Relaxed structures: Fm-3m LiCl(100) on P-1 In4Sn3O12(001)

9 cells of LiCl(100) on 3 of In4Sn3O12(001), with [013] along [110]; the film is strained by +1.6% and −3.0% in the plane and +0.7% along its normal. The learned potential PET-MAD placed the film on the substrate, for up to three pairs of terminations. DFT then relaxed up to 6 Å on each side of the interface, with the rest of the substrate held and the rest of the film rigid, and the same atoms of each slab alone.

The interface (72 Cl, 48 In, 72 Li, 144 O and 36 Sn atoms), relaxed in r2SCAN+rVV10:
372
Lattice="5.1666 6.1835 0 -13.3661 6.1835 0 0 0 57.6" pbc="T T F"
O -13.145 6.441 6.782
O -6.968 6.441 6.782
O -0.79 6.441 6.782
O -3.29 1.635 6.913
O -10.478 7.819 6.913
O -4.301 7.819 6.913
Sn -1.435 1.059 7.316
Sn -8.624 7.242 7.316
Sn -2.446 7.242 7.316
O -1.175 3.173 7.513
O -8.364 9.357 7.513
O -2.186 9.357 7.513
In -3.239 3.551 7.82
In 2.939 3.551 7.82
In -4.25 9.735 7.82
O -9.763 5.561 8.122
O -3.585 5.561 8.122
O 2.593 5.561 8.122
In -11.782 6.718 8.356
In -5.605 6.718 8.356
In 0.573 6.718 8.356
O -4.769 2.676 8.914
O 1.408 2.676 8.914
O -5.78 8.859 8.914
O -0.877 1.22 9.284
O -8.065 7.404 9.284
O -1.887 7.404 9.284
Sn -6.633 3.22 9.445
Sn -0.455 3.22 9.445
Sn -7.644 9.403 9.445
O -6.379 5.202 9.683
O -0.201 5.202 9.683
O -7.39 11.386 9.683
O -2.459 3.621 10.003
O -9.647 9.805 10.003
O -3.47 9.805 10.003
In -8.941 5.779 10.263
In -2.764 5.779 10.263
In 3.414 5.779 10.263
O -10.73 6.997 10.452
O -4.552 6.997 10.452
O 1.626 6.997 10.452
Sn -3.785 2.646 11.323
O -5.853 3.021 11.335
O 0.324 3.021 11.335
Sn -10.973 8.829 11.323
Sn -4.796 8.829 11.323
O -6.864 9.204 11.335
In -11.96 5.579 11.764
In -5.782 5.579 11.764
In 0.395 5.579 11.764
O -10.047 4.69 11.976
O -3.869 4.69 11.976
O 2.308 4.69 11.976
O -7.839 6.209 11.98
O -1.661 6.209 11.98
O 4.517 6.209 11.98
O -2.318 2.848 12.878
O -11.715 7.512 12.873
O -5.538 7.512 12.873
O 0.64 7.512 12.873
O -9.507 9.031 12.878
O -3.329 9.031 12.878
In -0.429 1.951 13.055
In -7.617 8.135 13.055
In -1.44 8.135 13.055
Sn -8.591 4.865 13.537
Sn -2.413 4.865 13.537
Sn 3.765 4.865 13.537
O -6.503 4.611 13.59
O -0.325 4.611 13.59
O -7.514 10.794 13.59
O -8.9 6.713 14.343
O -2.722 6.713 14.343
O 3.455 6.713 14.343
In -3.554 1.77 14.662
In -10.743 7.953 14.662
In -4.565 7.953 14.662
O -3.75 3.975 14.851
O 2.428 3.975 14.851
O -4.761 10.158 14.851
O 0.267 2.336 15.098
O -6.922 8.519 15.098
O -0.744 8.519 15.098
Sn -5.685 4.346 15.476
Sn 0.493 4.346 15.476
Sn -6.696 10.529 15.476
O -11.493 6.324 15.916
O -5.316 6.324 15.916
O 0.862 6.324 15.916
O -7.595 4.826 15.985
O -1.417 4.826 15.985
O -8.606 11.009 15.985
In -0.678 0.782 16.251
In -7.866 6.966 16.251
In -1.689 6.966 16.251
O -2.539 1.979 16.563
O -9.727 8.162 16.563
O -3.55 8.162 16.563
In -2.762 3.92 17.333
In -9.95 10.104 17.333
In -3.773 10.104 17.333
O -4.935 4.09 17.396
O 1.243 4.09 17.396
O -5.946 10.274 17.396
Sn -10.882 6.848 17.842
Sn -4.705 6.848 17.842
Sn 1.473 6.848 17.842
O 0.477 1.328 17.944
O -6.712 7.511 17.944
O -0.534 7.511 17.944
O -9.05 6 17.99
O -2.873 6 17.99
O 3.305 6 17.99
O -7.41 3.953 18.942
O -1.232 3.953 18.942
O -8.421 10.136 18.942
O -3.57 2.441 18.988
O -10.759 8.625 18.988
O -4.581 8.625 18.988
Sn -5.578 3.104 19.09
Sn 0.6 3.104 19.09
Sn -6.589 9.287 19.09
O -11.525 5.862 19.536
O -5.347 5.862 19.536
O 0.83 5.862 19.536
In -7.521 6.032 19.599
In -1.343 6.032 19.599
In 4.834 6.032 19.599
O -0.555 1.79 20.37
O -7.743 7.973 20.37
O -1.566 7.973 20.37
In -2.416 2.986 20.681
In -9.604 9.17 20.681
In -3.427 9.17 20.681
O -8.865 5.126 20.947
O -2.688 5.126 20.947
O 3.49 5.126 20.947
O -4.967 3.628 21.016
O 1.211 3.628 21.016
O -5.978 9.812 21.016
Sn -10.775 5.607 21.456
Sn -4.597 5.607 21.456
Sn 1.58 5.607 21.456
O -10.549 7.616 21.834
O -4.371 7.616 21.834
O 1.806 7.616 21.834
O -12.71 5.978 22.081
O -6.532 5.978 22.081
O -0.355 5.978 22.081
In 0.461 1.999 22.27
In -6.728 8.183 22.27
In -0.55 8.183 22.27
O -1.382 3.239 22.589
O -8.571 9.423 22.589
O -2.393 9.423 22.589
O -9.957 5.342 23.342
O -3.78 5.342 23.342
O 2.398 5.342 23.342
Sn -7.869 5.087 23.395
Sn -1.692 5.087 23.395
Sn -8.88 11.271 23.395
In -2.665 1.818 23.877
In -9.854 8.001 23.877
In -3.676 8.001 23.877
O -0.776 0.921 24.055
O -4.745 2.44 24.059
O 1.433 2.44 24.059
O -7.964 7.104 24.055
O -1.787 7.104 24.055
O -5.756 8.623 24.059
O -2.461 3.751 24.917
O -9.62 9.938 24.944
O -3.471 9.938 24.944
O -7.427 11.435 24.95
O -6.436 5.25 24.966
O -0.23 5.228 24.953
In -4.532 4.38 25.122
In 1.689 4.358 25.146
In -5.523 10.549 25.169
Sn 0.686 1.102 25.579
O -4.437 6.938 25.575
O 1.783 6.917 25.556
Sn -6.508 7.296 25.646
Sn -0.301 7.271 25.616
O -10.635 6.977 25.677
O -5.776 2.933 26.422
O 0.449 2.91 26.48
O -6.753 9.147 26.481
In -1.363 4.16 26.616
In -7.603 4.198 26.702
In -8.562 10.362 26.716
O -1.679 6.337 26.907
O -7.867 6.361 26.924
O 4.567 6.379 26.96
O 2.323 4.741 27.198
O -3.885 4.758 27.184
O -10.071 4.768 27.256
Sn 2.571 6.712 27.446
Sn -3.653 6.745 27.457
O -2.341 2.555 27.648
Sn -9.81 6.748 27.575
O -3.257 8.715 27.709
O -9.457 8.754 27.73
O 0.65 7.133 27.865
O -5.541 7.199 27.961
O -11.651 7.274 28.248
In -4.718 3.177 28.309
In 1.515 3.217 28.484
In -5.668 9.386 28.513
O -0.559 4.327 28.62
O -6.732 4.349 28.71
O -7.768 10.603 28.786
In -0.834 6.314 29.108
In -13.173 6.4 29.312
In -6.958 6.365 29.283
O -2.928 6.751 29.422
O 3.222 6.807 29.439
O -9.043 6.836 29.499
Sn -1.731 2.803 29.572
Sn -8.815 8.949 29.706
Sn -2.585 8.894 29.681
O -0.666 8.281 29.791
O -6.919 8.395 29.931
O 2.853 3.726 30.043
O 0.091 2.274 30.095
O -3.467 3.565 30.064
O -4.284 9.748 30.08
Li -3.507 5.45 30.702
Li 2.778 5.442 30.898
Li -4.814 2.684 31.327
Cl -5.799 5.6 31.435
Cl -1.216 5.142 31.515
Cl -12.935 6.078 31.899
Li -4.113 9.985 31.899
Li 0.1 2.226 31.96
Cl -2.111 8.765 32.222
Cl 1.891 7.287 32.369
Cl -8.638 9.078 32.403
Cl -9.506 5.833 32.934
Li -7.215 7.144 32.853
Cl 1.448 3.648 33.011
Li 0.373 5.707 33.101
Li -10.51 7.928 33.139
Cl -5.372 8.558 33.094
Li -6.654 10.46 33.076
Cl -0.247 5.853 35.344
Cl -1.03 2.403 35.378
Cl -4.588 3.067 35.387
Li -9.421 5.746 35.397
Cl -7.339 7.157 35.439
Li 2.032 7.277 35.398
Li -5.018 8.533 35.409
Cl -8.097 3.745 35.546
Li 1.187 3.746 35.454
Cl 3.318 5.162 35.492
Cl -3.744 6.444 35.467
Cl -10.831 7.845 35.509
Li -1.667 7.904 35.531
Cl -6.634 10.689 35.452
Li -2.491 4.402 35.598
Li -5.928 5.094 35.618
Li -8.693 9.279 35.623
Li 0.193 0.321 35.656
Li -1.039 2.38 38.033
Li -4.584 3.067 38.033
Cl 1.138 3.754 38.033
Cl -2.406 4.441 38.033
Cl -5.95 5.128 38.033
Li 3.316 5.128 38.033
Cl -9.495 5.815 38.033
Li -0.228 5.815 38.033
Cl -13.039 6.502 38.033
Li -3.773 6.502 38.033
Li -7.317 7.189 38.033
Cl 1.95 7.189 38.033
Li -10.861 7.877 38.033
Cl -1.595 7.877 38.033
Cl -5.139 8.564 38.033
Cl -8.684 9.251 38.033
Li -2.961 9.938 38.033
Li -6.506 10.625 38.033
Cl -1.039 2.38 40.593
Cl -4.584 3.067 40.593
Li 1.138 3.754 40.593
Li -2.406 4.441 40.593
Li -5.95 5.128 40.593
Cl 3.316 5.128 40.593
Li -9.495 5.815 40.593
Cl -0.228 5.815 40.593
Li -13.039 6.502 40.593
Cl -3.773 6.502 40.593
Cl -7.317 7.189 40.593
Li 1.95 7.189 40.593
Cl -10.861 7.877 40.593
Li -1.595 7.877 40.593
Li -5.139 8.564 40.593
Li -8.684 9.251 40.593
Cl -2.961 9.938 40.593
Cl -6.506 10.625 40.593
Li -1.039 2.38 43.153
Li -4.584 3.067 43.153
Cl 1.138 3.754 43.153
Cl -2.406 4.441 43.153
Cl -5.95 5.128 43.153
Li 3.316 5.128 43.153
Cl -9.495 5.815 43.153
Li -0.228 5.815 43.153
Cl -13.039 6.502 43.153
Li -3.773 6.502 43.153
Li -7.317 7.189 43.153
Cl 1.95 7.189 43.153
Li -10.861 7.877 43.153
Cl -1.595 7.877 43.153
Cl -5.139 8.564 43.153
Cl -8.684 9.251 43.153
Li -2.961 9.938 43.153
Li -6.506 10.625 43.153
Cl -1.039 2.38 45.713
Cl -4.584 3.067 45.713
Li 1.138 3.754 45.713
Li -2.406 4.441 45.713
Li -5.95 5.128 45.713
Cl 3.316 5.128 45.713
Li -9.495 5.815 45.713
Cl -0.228 5.815 45.713
Li -13.039 6.502 45.713
Cl -3.773 6.502 45.713
Cl -7.317 7.189 45.713
Li 1.95 7.189 45.713
Cl -10.861 7.877 45.713
Li -1.595 7.877 45.713
Li -5.139 8.564 45.713
Li -8.684 9.251 45.713
Cl -2.961 9.938 45.713
Cl -6.506 10.625 45.713
Cl 1.137 3.753 48.245
Cl -2.407 4.44 48.245
Cl -5.952 5.127 48.245
Cl -9.496 5.814 48.245
Cl -13.04 6.501 48.245
Cl 1.948 7.188 48.245
Cl -1.596 7.875 48.245
Cl -5.14 8.562 48.245
Cl -8.685 9.249 48.245
Li -1.028 2.389 48.311
Li -4.572 3.076 48.311
Li -8.117 3.763 48.311
Li 3.328 5.137 48.311
Li -0.217 5.824 48.311
Li -3.761 6.511 48.311
Li -7.306 7.198 48.311
Li -10.85 7.885 48.311
Li -6.494 10.634 48.311
Li 1.142 3.758 50.681
Li -2.402 4.446 50.681
Li -5.947 5.133 50.681
Li -9.491 5.82 50.681
Li -13.035 6.507 50.681
Li 1.953 7.194 50.681
Li -1.591 7.881 50.681
Li -5.136 8.568 50.681
Li -8.68 9.255 50.681
Cl -1.037 2.38 50.863
Cl -4.582 3.067 50.863
Cl 3.318 5.128 50.863
Cl -0.226 5.815 50.863
Cl -3.771 6.502 50.863
Cl -7.315 7.189 50.863
Cl -10.859 7.876 50.863
Cl -2.959 9.937 50.863
Cl -6.504 10.624 50.863

The strained slab of Fm-3m LiCl(100) alone (72 Cl and 72 Li atoms), relaxed in r2SCAN+rVV10:
144
Lattice="5.1666 6.1835 0 -13.3661 6.1835 0 0 0 32" pbc="T T F"
Cl 1.144 3.764 7.016
Cl -2.405 4.447 7.005
Cl -5.946 5.137 7.014
Cl -9.488 5.826 7.015
Cl -13.034 6.513 7.01
Cl 1.955 7.193 7.014
Cl -1.584 7.881 7.014
Cl -5.131 8.572 7.014
Cl -8.676 9.26 7.014
Li -1.038 2.391 7.198
Li -4.577 3.087 7.205
Li -8.113 3.765 7.203
Li 3.327 5.141 7.208
Li -0.194 5.84 7.208
Li -3.757 6.519 7.2
Li -7.307 7.204 7.204
Li -10.849 7.892 7.205
Li -6.498 10.64 7.204
Li -2.398 4.455 9.543
Li -9.486 5.829 9.55
Cl -1.032 2.391 9.631
Cl -4.576 3.076 9.63
Cl -8.119 3.764 9.63
Li 1.144 3.766 9.551
Li -5.942 5.142 9.552
Cl 3.325 5.139 9.632
Cl -0.221 5.826 9.633
Li -13.029 6.518 9.553
Cl -3.764 6.512 9.63
Cl -7.309 7.2 9.632
Li 1.959 7.204 9.559
Cl -10.853 7.887 9.632
Li -1.587 7.89 9.555
Li -5.129 8.578 9.552
Li -8.674 9.264 9.552
Cl -6.498 10.636 9.631
Li -1.032 2.391 12.166
Li -4.576 3.078 12.166
Li -8.121 3.765 12.166
Cl 1.146 3.765 12.166
Cl -2.398 4.452 12.166
Cl -5.943 5.139 12.166
Li 3.324 5.139 12.166
Cl -9.487 5.826 12.166
Li -0.221 5.826 12.166
Cl -13.031 6.513 12.166
Li -3.765 6.513 12.166
Li -7.309 7.2 12.166
Cl 1.957 7.2 12.166
Li -10.854 7.887 12.166
Cl -1.587 7.887 12.166
Cl -5.132 8.574 12.166
Cl -8.676 9.261 12.166
Li -6.498 10.635 12.166
Cl -1.032 2.391 14.726
Cl -4.576 3.078 14.726
Cl -8.121 3.765 14.726
Li 1.146 3.765 14.726
Li -2.398 4.452 14.726
Li -5.943 5.139 14.726
Cl 3.324 5.139 14.726
Li -9.487 5.826 14.726
Cl -0.221 5.826 14.726
Li -13.031 6.513 14.726
Cl -3.765 6.513 14.726
Cl -7.309 7.2 14.726
Li 1.957 7.2 14.726
Cl -10.854 7.887 14.726
Li -1.587 7.887 14.726
Li -5.132 8.574 14.726
Li -8.676 9.261 14.726
Cl -6.498 10.635 14.726
Li -1.032 2.391 17.286
Li -4.576 3.078 17.286
Li -8.121 3.765 17.286
Cl 1.146 3.765 17.286
Cl -2.398 4.452 17.286
Cl -5.943 5.139 17.286
Li 3.324 5.139 17.286
Cl -9.487 5.826 17.286
Li -0.221 5.826 17.286
Cl -13.031 6.513 17.286
Li -3.765 6.513 17.286
Li -7.309 7.2 17.286
Cl 1.957 7.2 17.286
Li -10.854 7.887 17.286
Cl -1.587 7.887 17.286
Cl -5.132 8.574 17.286
Cl -8.676 9.261 17.286
Li -6.498 10.635 17.286
Cl -1.032 2.391 19.846
Cl -4.576 3.078 19.846
Cl -8.121 3.765 19.846
Li 1.146 3.765 19.846
Li -2.398 4.452 19.846
Li -5.943 5.139 19.846
Cl 3.324 5.139 19.846
Li -9.487 5.826 19.846
Cl -0.221 5.826 19.846
Li -13.031 6.513 19.846
Cl -3.765 6.513 19.846
Cl -7.309 7.2 19.846
Li 1.957 7.2 19.846
Cl -10.854 7.887 19.846
Li -1.587 7.887 19.846
Li -5.132 8.574 19.846
Li -8.676 9.261 19.846
Cl -6.498 10.635 19.846
Li -1.02 2.4 22.444
Li -4.565 3.087 22.444
Li -8.109 3.774 22.444
Cl 1.145 3.763 22.377
Cl -2.4 4.45 22.377
Cl -5.944 5.138 22.377
Li 3.335 5.148 22.444
Cl -9.488 5.824 22.377
Li -0.209 5.835 22.444
Cl -13.033 6.512 22.377
Li -3.754 6.522 22.444
Li -7.298 7.209 22.444
Cl 1.956 7.199 22.377
Li -10.842 7.896 22.444
Cl -1.589 7.886 22.377
Cl -5.133 8.573 22.377
Cl -8.677 9.26 22.377
Li -6.487 10.644 22.444
Li 1.15 3.769 24.814
Li -2.395 4.456 24.814
Li -5.939 5.143 24.814
Li -9.483 5.83 24.814
Li -13.028 6.517 24.814
Li 1.961 7.204 24.814
Li -1.584 7.892 24.814
Li -5.128 8.579 24.814
Li -8.672 9.266 24.814
Cl -1.03 2.39 24.995
Cl -4.574 3.077 24.995
Cl -8.118 3.764 24.995
Cl 3.326 5.138 24.995
Cl -0.219 5.825 24.995
Cl -3.763 6.513 24.995
Cl -7.307 7.2 24.995
Cl -10.852 7.887 24.995
Cl -6.496 10.635 24.995

The interface (72 Cl, 48 In, 72 Li, 144 O and 36 Sn atoms), relaxed in r2SCAN+rVV10:
372
Lattice="5.1666 6.1835 0 -13.3661 6.1835 0 0 0 57.6" pbc="T T F"
O -7.908 5.146 6.83
O -1.73 5.146 6.83
O -8.919 11.33 6.83
O -11.56 6.696 7.085
O -5.382 6.696 7.085
O 0.795 6.696 7.085
In -9.637 5.996 7.218
In -3.459 5.996 7.218
In 2.718 5.996 7.218
O -2.271 2.102 7.631
O -9.46 8.286 7.631
O -3.282 8.286 7.631
Sn -4.256 2.302 8.006
Sn 1.922 2.302 8.006
Sn -5.267 8.485 8.006
O -4.709 4.237 8.156
O 1.469 4.237 8.156
O -5.72 10.421 8.156
In -6.693 5.463 8.447
In -0.515 5.463 8.447
In -7.704 11.647 8.447
O 0.368 1.51 9.026
O -6.821 7.693 9.026
O -0.643 7.693 9.026
O -9.058 6.157 9.3
O -2.88 6.157 9.3
O 3.297 6.157 9.3
Sn -1.524 1.959 9.545
Sn -8.713 8.143 9.545
Sn -2.535 8.143 9.545
O -7.365 3.924 9.899
O -1.188 3.924 9.899
O -8.376 10.108 9.899
O -3.507 2.463 10.006
O -10.696 8.646 10.006
O -4.518 8.646 10.006
In -3.836 4.613 10.301
In 2.342 4.613 10.301
In -4.847 10.797 10.301
O -11.844 5.729 10.516
O -5.666 5.729 10.516
O 0.511 5.729 10.516
In -12.052 7.653 11.368
In -5.874 7.653 11.368
In 0.304 7.653 11.368
O -0.84 1.75 11.478
O -8.028 7.933 11.478
O -1.851 7.933 11.478
Sn -6.798 4.428 11.839
Sn -0.62 4.428 11.839
Sn -7.809 10.612 11.839
O -4.955 3.585 12.005
O 1.222 3.585 12.005
O -8.795 5.096 11.96
O -2.617 5.096 11.96
O 3.561 5.096 11.96
O -5.966 9.768 12.005
O -3.315 1.538 12.957
O -12.842 6.21 13.003
O -6.664 6.21 13.003
O -0.486 6.21 13.003
O -10.503 7.721 12.957
O -4.326 7.721 12.957
Sn -1.483 0.689 13.105
Sn -8.671 6.873 13.105
Sn -2.494 6.873 13.105
O -7.43 3.447 13.551
O -1.253 3.447 13.551
In -3.426 3.617 13.615
In 2.752 3.617 13.615
O -8.441 9.631 13.551
In -4.437 9.801 13.615
O -9.826 5.559 14.385
O -3.649 5.559 14.385
O 2.529 5.559 14.385
In -11.687 6.755 14.697
In -5.51 6.755 14.697
In 0.668 6.755 14.697
O -0.872 1.214 15.031
O -4.77 2.712 14.962
O 1.407 2.712 14.962
O -8.061 7.397 15.031
O -1.883 7.397 15.031
O -5.781 8.895 14.962
Sn -6.68 3.192 15.471
Sn -0.502 3.192 15.471
Sn -7.691 9.376 15.471
O -6.454 5.202 15.85
O -0.277 5.202 15.85
O -7.465 11.385 15.85
O -2.438 3.563 16.096
O -9.626 9.746 16.096
O -3.449 9.746 16.096
In -8.811 5.768 16.285
In -2.633 5.768 16.285
In 3.545 5.768 16.285
O -10.654 7.008 16.604
O -4.476 7.008 16.604
O 1.702 7.008 16.604
Sn -3.774 2.673 17.41
O -5.862 2.927 17.357
O 0.315 2.927 17.357
Sn -10.963 8.856 17.41
Sn -4.785 8.856 17.41
O -6.873 9.111 17.357
In -11.936 5.586 17.893
In -5.759 5.586 17.893
In 0.419 5.586 17.893
O -10.047 4.69 18.07
O -3.869 4.69 18.07
O 2.308 4.69 18.07
O -7.839 6.209 18.074
O -1.661 6.209 18.074
O 4.517 6.209 18.074
O -2.318 2.848 18.971
O -11.715 7.512 18.967
O -5.538 7.512 18.967
O 0.64 7.512 18.967
O -9.507 9.031 18.971
O -3.329 9.031 18.971
In -0.429 1.951 19.148
In -7.617 8.135 19.148
In -1.44 8.135 19.148
Sn -8.591 4.865 19.63
Sn -2.413 4.865 19.63
Sn 3.765 4.865 19.63
O -6.503 4.611 19.684
O -0.325 4.611 19.684
O -7.514 10.794 19.684
O -8.9 6.713 20.436
O -2.722 6.713 20.436
O 3.455 6.713 20.436
In -3.554 1.77 20.756
In -10.743 7.953 20.756
In -4.565 7.953 20.756
O -3.75 3.975 20.945
O 2.428 3.975 20.945
O -4.761 10.158 20.945
O 0.267 2.336 21.191
O -6.922 8.519 21.191
O -0.744 8.519 21.191
Sn -5.685 4.346 21.569
Sn 0.493 4.346 21.569
Sn -6.696 10.529 21.569
O -11.493 6.324 22.01
O -5.316 6.324 22.01
O 0.862 6.324 22.01
O -7.595 4.826 22.079
O -1.417 4.826 22.079
O -8.606 11.009 22.079
In -0.678 0.782 22.344
In -7.866 6.966 22.344
In -1.689 6.966 22.344
O -2.539 1.979 22.656
O -9.727 8.162 22.656
O -3.55 8.162 22.656
In -2.762 3.92 23.426
In -9.95 10.104 23.426
In -3.773 10.104 23.426
O -4.935 4.09 23.49
O 1.243 4.09 23.49
O -5.946 10.274 23.49
Sn -10.882 6.848 23.936
Sn -4.705 6.848 23.936
Sn 1.473 6.848 23.936
O 0.477 1.328 24.038
O -6.712 7.511 24.038
O -0.534 7.511 24.038
O -9.05 6 24.084
O -2.873 6 24.084
O 3.305 6 24.084
O -7.416 3.962 25.042
O -4.59 8.638 25.045
O -3.573 2.446 25.071
O -1.239 3.938 25.06
O -10.76 8.628 25.062
O -8.439 10.145 25.055
Sn -5.577 3.106 25.171
Sn 0.606 3.098 25.207
Sn -6.598 9.299 25.18
O -11.533 5.804 25.577
O -5.34 5.821 25.554
O 0.85 5.794 25.572
In -1.318 6.026 25.702
In 4.834 6.047 25.706
In -7.498 6.073 25.659
O -0.533 1.784 26.528
O -7.727 7.998 26.482
O -1.554 7.981 26.478
In -3.394 9.139 26.716
In -2.38 2.905 26.77
In -9.601 9.122 26.765
O -8.868 5.119 27.025
O 1.206 3.58 27.142
O -5.04 3.656 27.084
O -2.703 5.078 27.064
O 3.48 5.114 27.092
O -5.959 9.792 27.095
Sn -10.859 5.575 27.518
Sn -4.641 5.611 27.476
Sn 1.523 5.559 27.528
O -4.295 7.588 27.745
O -10.542 7.548 27.78
O 1.707 7.591 27.793
O -0.403 5.908 27.972
O -6.548 6.034 27.973
O -12.74 5.927 28.102
In -0.485 8.201 28.376
In -6.701 8.265 28.45
In 0.472 2.003 28.565
O -8.702 9.418 28.741
O -1.554 3.244 28.807
O -2.515 9.514 28.848
Sn -8.091 5.26 29.001
Sn -1.919 5.181 29.13
Sn 4.231 5.168 29.208
O -10.052 5.422 29.412
O -3.942 5.469 29.404
O 2.215 5.467 29.45
O -1.745 7.077 29.81
In -3.682 7.842 29.824
O -0.859 0.887 29.884
In -2.796 1.575 29.912
In -9.892 7.707 29.871
O -7.94 7.036 29.956
O -4.623 2.529 30.104
O -5.558 8.45 30.141
O 1.684 2.316 30.211
Li -4.488 4.291 30.817
Li -0.554 7.698 31.319
Li -6.732 7.668 31.357
Cl -2.14 4.593 31.628
Cl -8.873 10.331 31.562
Li 1.487 2.253 32.018
Cl -5.89 5.624 32.297
Cl -2.659 8.566 32.261
Cl 1.788 7.625 32.539
Cl -9.979 6.564 32.561
Li 2.919 5.603 32.948
Li -6.864 11.397 32.886
Cl 0.943 4.268 32.954
Li -8.994 4.385 32.971
Cl -0.103 0.89 33.062
Li -1.137 2.997 33.073
Cl -5.84 9.242 33.082
Li -4.494 7.302 33.154
Cl -8.518 4.362 35.335
Li 0.788 4.385 35.346
Cl -1.523 3.027 35.428
Cl -4.994 3.683 35.431
Cl -0.685 6.44 35.425
Cl -4.177 7.085 35.438
Li 1.462 7.768 35.404
Li -0.019 0.972 35.485
Li -6.388 5.69 35.49
Cl 2.936 5.715 35.452
Li -9.906 6.51 35.464
Cl -7.764 7.751 35.512
Li -5.734 9.143 35.5
Cl -6.942 11.244 35.501
Li -2.805 5.053 35.639
Cl -11.242 8.486 35.563
Li -1.891 8.513 35.561
Li -9.14 9.776 35.665
Cl -0.094 0.925 38.033
Li -1.461 2.986 38.033
Li -5.005 3.673 38.033
Li -8.549 4.36 38.033
Cl 0.717 4.36 38.033
Cl -2.827 5.047 38.033
Cl -6.372 5.734 38.033
Li 2.895 5.734 38.033
Cl -9.916 6.421 38.033
Li -0.65 6.421 38.033
Li -4.194 7.109 38.033
Li -7.738 7.796 38.033
Cl 1.528 7.796 38.033
Li -11.283 8.483 38.033
Cl -2.016 8.483 38.033
Cl -5.56 9.17 38.033
Cl -9.105 9.857 38.033
Li -6.927 11.231 38.033
Li -0.094 0.925 40.593
Cl -1.461 2.986 40.593
Cl -5.005 3.673 40.593
Cl -8.549 4.36 40.593
Li 0.717 4.36 40.593
Li -2.827 5.047 40.593
Li -6.372 5.734 40.593
Cl 2.895 5.734 40.593
Li -9.916 6.421 40.593
Cl -0.65 6.421 40.593
Cl -4.194 7.109 40.593
Cl -7.738 7.796 40.593
Li 1.528 7.796 40.593
Cl -11.283 8.483 40.593
Li -2.016 8.483 40.593
Li -5.56 9.17 40.593
Li -9.105 9.857 40.593
Cl -6.927 11.231 40.593
Cl -0.094 0.925 43.153
Li -1.461 2.986 43.153
Li -5.005 3.673 43.153
Li -8.549 4.36 43.153
Cl 0.717 4.36 43.153
Cl -2.827 5.047 43.153
Cl -6.372 5.734 43.153
Li 2.895 5.734 43.153
Cl -9.916 6.421 43.153
Li -0.65 6.421 43.153
Li -4.194 7.109 43.153
Li -7.738 7.796 43.153
Cl 1.528 7.796 43.153
Li -11.283 8.483 43.153
Cl -2.016 8.483 43.153
Cl -5.56 9.17 43.153
Cl -9.105 9.857 43.153
Li -6.927 11.231 43.153
Li -0.094 0.925 45.713
Cl -1.461 2.986 45.713
Cl -5.005 3.673 45.713
Cl -8.549 4.36 45.713
Li 0.717 4.36 45.713
Li -2.827 5.047 45.713
Li -6.372 5.734 45.713
Cl 2.895 5.734 45.713
Li -9.916 6.421 45.713
Cl -0.65 6.421 45.713
Cl -4.194 7.109 45.713
Cl -7.738 7.796 45.713
Li 1.528 7.796 45.713
Cl -11.283 8.483 45.713
Li -2.016 8.483 45.713
Li -5.56 9.17 45.713
Li -9.105 9.857 45.713
Cl -6.927 11.231 45.713
Cl -0.095 0.923 48.244
Cl 0.716 4.359 48.244
Cl -2.829 5.046 48.244
Cl -6.373 5.733 48.244
Cl -9.917 6.42 48.244
Cl 1.527 7.794 48.244
Cl -2.017 8.481 48.244
Cl -5.562 9.168 48.244
Cl -9.106 9.855 48.244
Li -1.449 2.995 48.311
Li -4.994 3.682 48.311
Li -8.538 4.369 48.311
Li 2.906 5.743 48.311
Li -0.638 6.43 48.311
Li -4.183 7.117 48.311
Li -7.727 7.804 48.311
Li -11.271 8.492 48.311
Li -6.916 11.24 48.311
Li -0.09 0.929 50.681
Li 0.721 4.365 50.681
Li -2.824 5.052 50.681
Li -6.368 5.739 50.681
Li -9.912 6.426 50.681
Li 1.532 7.8 50.681
Li -2.012 8.487 50.681
Li -5.557 9.174 50.681
Li -9.101 9.861 50.681
Cl -1.459 2.986 50.863
Cl -5.003 3.673 50.863
Cl -8.547 4.36 50.863
Cl 2.897 5.734 50.863
Cl -0.648 6.421 50.863
Cl -4.192 7.108 50.863
Cl -7.736 7.795 50.863
Cl -11.281 8.482 50.863
Cl -6.925 11.23 50.863
